Relaxed structures: Pnma Mg2SiO4(010) on P2/c ScTaO4(010)

1 cell of Mg2SiO4(010) on 2 of ScTaO4(010), with [001] along [100]; the film is strained by +2.5% and −0.1% in the plane and −0.6% along its normal. The learned potential PET-MAD placed the film on the substrate, for up to three pairs of terminations. DFT then relaxed up to 6 Å on each side of the interface, with the rest of the substrate held and the rest of the film rigid, and the same atoms of each slab alone.

The interface (28 Mg, 120 O, 16 Sc, 14 Si and 16 Ta atoms), relaxed in r2SCAN+rVV10:
194
Lattice="4.8034 0 0 0.2598 10.2136 0 0 0 57.6" pbc="T T F"
O 3.561 0.28 6.975
O 1.292 2.287 6.975
O 3.691 5.387 6.975
O 1.422 7.393 6.975
Sc 4.893 3.837 7.585
Sc 5.023 8.944 7.585
Ta 2.425 1.281 8.062
Ta 2.554 6.388 8.062
O 3.543 2.829 8.595
O 1.44 4.843 8.599
O 3.673 7.936 8.595
O 1.57 9.949 8.599
O 3.469 0.292 9.748
O 1.389 2.269 9.746
O 3.599 5.398 9.748
O 1.519 7.376 9.746
Ta 2.499 3.831 10.207
Ta 2.629 8.938 10.207
Sc 0.033 1.276 10.966
Sc 0.163 6.382 10.966
O 3.742 3.024 11.363
O 1.253 4.637 11.364
O 3.872 8.131 11.363
O 1.383 9.744 11.364
O 3.681 0.482 12.64
O 1.187 2.072 12.64
O 3.811 5.589 12.64
O 1.317 7.178 12.64
Sc 0.097 3.83 12.996
Sc 0.227 8.937 12.996
Ta 2.434 1.277 13.82
Ta 2.564 6.383 13.82
O 3.522 2.881 14.229
O 1.476 4.779 14.229
O 3.652 7.988 14.229
O 1.605 9.886 14.229
O 3.458 0.328 15.426
O 1.411 2.226 15.426
O 3.587 5.434 15.426
O 1.541 7.333 15.426
Ta 2.499 3.83 15.835
Ta 2.629 8.937 15.835
Sc 0.032 1.277 16.659
Sc 0.162 6.383 16.659
O 3.746 3.035 17.015
O 1.252 4.625 17.015
O 3.876 8.142 17.015
O 1.382 9.732 17.015
O 3.681 0.482 18.316
O 1.187 2.072 18.316
O 3.811 5.589 18.316
O 1.317 7.178 18.316
Sc 0.097 3.83 18.671
Sc 0.227 8.937 18.671
Ta 2.434 1.277 19.496
Ta 2.564 6.383 19.496
O 3.522 2.881 19.904
O 1.476 4.779 19.904
O 3.652 7.988 19.904
O 1.605 9.886 19.904
O 3.458 0.328 21.102
O 1.411 2.226 21.102
O 3.587 5.434 21.102
O 1.541 7.333 21.102
Ta 2.499 3.83 21.51
Ta 2.629 8.937 21.51
Sc 0.032 1.277 22.335
Sc 0.162 6.383 22.335
O 3.746 3.035 22.69
O 1.252 4.625 22.69
O 3.876 8.142 22.69
O 1.382 9.732 22.69
O 3.673 0.479 23.984
O 1.186 2.074 24.01
O 3.819 5.583 23.998
O 1.317 7.172 23.99
Sc 0.112 3.836 24.338
Sc 5.027 8.935 24.34
Ta 2.432 1.253 25.17
Ta 2.563 6.389 25.162
O 3.645 7.981 25.526
O 3.536 2.867 25.562
O 1.521 4.751 25.56
O 1.592 9.896 25.553
O 3.479 0.324 26.774
O 3.646 5.44 26.814
O 1.544 7.295 26.8
O 1.433 2.196 26.866
Ta 2.58 3.816 27.149
Ta 2.639 8.917 27.201
Sc 0.088 1.119 27.971
Sc 4.946 6.457 28.018
O 1.373 4.652 28.335
O 3.838 8.103 28.302
O 3.763 2.994 28.376
O 1.481 9.764 28.358
Mg 0.414 3.572 29.59
O 0.42 1.595 30.05
O 4.747 6.305 30.037
Si 0.98 0.519 31.22
O 0.61 9.238 31.2
O 2.579 0.616 31.304
O 4.558 4.045 31.326
Si 4.006 5.62 31.303
O 2.412 5.684 31.338
Mg 1.316 7.414 31.464
Mg 3.675 2.226 31.62
O 0.217 1.152 32.574
O 4.801 6.276 32.595
Mg 3.917 9.674 32.598
Mg 1.305 4.665 32.731
O 2.555 3.011 33.009
O 2.529 8.078 32.966
O 2.297 0.09 34.234
Mg 1.22 1.811 34.247
O 0.145 3.72 34.233
Si 1.811 8.831 34.242
O 4.991 8.819 34.214
Si 3.33 3.726 34.275
O 2.64 5.225 34.263
Mg 3.806 6.939 34.269
O 2.616 3.006 35.553
O 2.49 8.109 35.557
Mg 1.32 4.662 35.735
Mg 3.853 9.768 35.735
O 0.152 1.216 35.912
O 4.829 6.321 35.917
Si 0.866 0.509 37.211
O 2.488 0.492 37.211
Mg 3.643 2.388 37.211
O 4.785 4.123 37.212
O 2.468 5.606 37.211
Si 4.091 5.626 37.211
Mg 1.423 7.482 37.211
O 0.383 9.239 37.212
O 0.155 1.216 38.511
O 4.828 6.32 38.507
Mg 1.321 4.663 38.688
Mg 3.854 9.77 38.689
O 2.618 3.006 38.87
O 2.489 8.11 38.864
O 2.259 0.087 40.165
Mg 1.218 1.845 40.165
O 0.174 3.721 40.166
Si 3.354 3.7 40.166
O 2.66 5.203 40.165
Mg 3.804 6.936 40.165
Si 1.776 8.816 40.165
O 4.958 8.832 40.165
O 2.616 3.006 41.461
O 2.49 8.109 41.464
Mg 1.32 4.662 41.642
Mg 3.853 9.768 41.642
O 0.152 1.216 41.819
O 4.829 6.321 41.824
Si 0.866 0.509 43.118
O 2.488 0.492 43.118
Mg 3.643 2.388 43.119
O 4.785 4.123 43.119
O 2.468 5.606 43.119
Si 4.091 5.626 43.119
Mg 1.423 7.482 43.118
O 0.383 9.239 43.119
O 0.155 1.216 44.419
O 4.828 6.32 44.415
Mg 1.321 4.663 44.596
Mg 3.854 9.77 44.596
O 2.618 3.006 44.777
O 2.489 8.11 44.772
O 0.137 3.754 46.05
O 2.3 0.082 46.074
Mg 1.225 1.803 46.08
Si 3.322 3.724 46.062
O 2.64 5.233 46.095
Mg 3.817 6.938 46.12
Si 1.813 8.834 46.083
O 4.994 8.774 46.13
O 2.514 2.988 47.291
O 2.534 8.078 47.359
Mg 1.263 4.681 47.583
O 0.219 1.074 47.694
Mg 3.95 9.655 47.753
O 4.742 6.375 48.011
Mg 3.699 2.18 48.636
O 4.53 3.961 48.753
Mg 1.389 7.469 48.866
O 2.596 0.601 48.994
Si 0.995 0.592 49.119
O 2.354 5.615 49.081
Si 3.966 5.472 49.184
O 0.654 9.281 49.235
O 0.497 1.796 50.149
Mg 0.599 3.729 50.478
O 4.61 5.529 50.66

The strained slab of Pnma Mg2SiO4(010) alone (28 Mg, 56 O and 14 Si atoms), relaxed in r2SCAN+rVV10:
98
Lattice="4.8034 0 0 0.2598 10.2136 0 0 0 34.56" pbc="T T F"
O 4.626 5.509 6.776
Mg 0.661 3.729 6.981
O 0.537 1.795 7.297
O 0.68 9.27 8.2
Si 1.024 0.582 8.324
Si 3.985 5.458 8.256
O 2.626 0.585 8.449
O 2.369 5.586 8.35
Mg 1.406 7.458 8.579
O 4.554 3.953 8.694
Mg 3.728 2.165 8.802
O 4.756 6.368 9.426
O 0.246 1.062 9.747
Mg 3.975 9.647 9.693
Mg 1.282 4.672 9.868
O 2.54 2.978 10.147
O 2.556 8.064 10.082
O 2.658 5.226 11.342
Mg 3.839 6.929 11.339
O 5.021 8.769 11.308
O 2.33 0.073 11.36
Mg 1.25 1.794 11.373
O 0.158 3.746 11.388
Si 3.342 3.716 11.382
Si 1.841 8.824 11.361
O 2.64 2.998 12.668
O 2.514 8.101 12.672
Mg 3.877 9.761 12.85
Mg 1.344 4.654 12.85
O 0.176 1.208 13.027
O 4.854 6.313 13.032
Si 0.89 0.501 14.326
O 2.512 0.484 14.326
Mg 3.667 2.38 14.326
O 4.809 4.115 14.327
O 2.492 5.599 14.326
Si 4.115 5.619 14.326
Mg 1.448 7.474 14.326
O 0.407 9.231 14.327
O 0.179 1.208 15.626
O 4.852 6.312 15.622
Mg 1.345 4.655 15.803
Mg 3.878 9.762 15.804
O 2.642 2.998 15.985
O 2.513 8.102 15.979
O 2.284 0.079 17.28
Mg 1.242 1.838 17.28
O 0.198 3.713 17.28
Si 3.378 3.692 17.281
O 2.684 5.196 17.28
Mg 3.828 6.928 17.28
Si 1.801 8.808 17.28
O 4.982 8.824 17.28
O 2.64 2.998 18.576
O 2.514 8.101 18.579
Mg 1.344 4.654 18.757
Mg 3.877 9.761 18.757
O 0.176 1.208 18.934
O 4.854 6.313 18.939
Si 0.89 0.501 20.233
O 2.512 0.484 20.233
Mg 3.667 2.38 20.233
O 4.809 4.115 20.234
O 2.492 5.599 20.234
Si 4.115 5.619 20.233
Mg 1.448 7.474 20.233
O 0.407 9.231 20.234
O 0.179 1.208 21.534
O 4.852 6.312 21.529
Mg 1.345 4.655 21.71
Mg 3.878 9.762 21.711
O 2.642 2.998 21.892
O 2.513 8.102 21.887
O 2.325 0.074 23.189
Mg 1.249 1.796 23.195
O 0.161 3.746 23.165
Si 3.346 3.716 23.177
O 2.664 5.225 23.21
Mg 3.842 6.93 23.234
Si 1.837 8.826 23.198
O 5.018 8.767 23.245
O 2.538 2.98 24.406
O 2.558 8.07 24.474
Mg 1.287 4.673 24.697
O 0.243 1.066 24.809
Mg 3.974 9.647 24.868
O 4.766 6.367 25.125
Mg 3.723 2.172 25.751
O 4.554 3.953 25.868
Mg 1.413 7.461 25.98
O 2.62 0.593 26.109
Si 1.019 0.584 26.234
O 2.378 5.607 26.196
Si 3.99 5.464 26.299
O 0.678 9.273 26.349
O 0.521 1.788 27.264
Mg 0.623 3.721 27.593
O 4.634 5.521 27.775
